Relaxed crystal structures

K2PbIn2O6 (C2/m), relaxed in r2SCAN:
{"group": "C2/m", "cell": {"a": 5.71, "b": 9.872, "c": 6.564, "beta": 107.16}, "sites": [["K", "4g", 0, 0.1691, 0], ["Pb", "2c", 0, 0, 0.5], ["In", "4h", 0, 0.3346, 0.5], ["O", "4i", 0.2693, 0, 0.3219], ["O", "8j", 0.225, 0.1687, 0.6788]]}

InBO2 (R-3c), relaxed in r2SCAN:
{"group": "R-3c", "cell": {"a": 14.006, "c": 6.857}, "sites": [["In", "18e", 0.5057, 0, 0.25], ["B", "18e", 0.8988, 0, 0.25], ["O", "18e", 0.8035, 0, 0.25], ["O", "18e", 0.0983, 0, 0.25]]}

In3BO3 (P63/m), relaxed in r2SCAN:
{"group": "P6_3/m", "cell": {"a": 8.611, "c": 3.495}, "sites": [["In", "6h", 0.3186, 0.2902, 0.25], ["B", "2c", "1/3", "2/3", 0.25], ["O", "6h", 0.4402, 0.5893, 0.25]]}

Pb2InTaO6 (R3), relaxed in r2SCAN:
{"group": "R3", "cell": {"a": 5.812, "c": 14.231}, "sites": [["Pb", "3a", 0, 0, 0.28], ["Pb", "3a", 0, 0, 0.7738], ["In", "3a", 0, 0, 0.0101], ["Ta", "3a", 0, 0, 0.5089], ["O", "9b", 0.1245, 0.3628, 0.0823], ["O", "9b", 0.8756, 0.6621, 0.9115]]}

Pb2InSbO6 (R3), relaxed in r2SCAN:
{"group": "R3", "cell": {"a": 5.806, "c": 14.158}, "sites": [["Pb", "3a", 0, 0, 0.275], ["Pb", "3a", 0, 0, 0.7739], ["In", "3a", 0, 0, 0.0108], ["Sb", "3a", 0, 0, 0.5071], ["O", "9b", 0.1244, 0.3625, 0.0846], ["O", "9b", 0.8833, 0.6643, 0.913]]}

In2ZrSi3O9 (P63/m), relaxed in r2SCAN:
{"group": "P6_3/m", "cell": {"a": 6.989, "c": 10.219}, "sites": [["In", "4f", "1/3", "2/3", 0.0659], ["Zr", "2b", 0, 0, 0], ["Si", "6h", 0.3881, 0.2609, 0.25], ["O", "6h", 0.4868, 0.0912, 0.25], ["O", "12i", 0.2536, 0.2352, 0.1175]]}
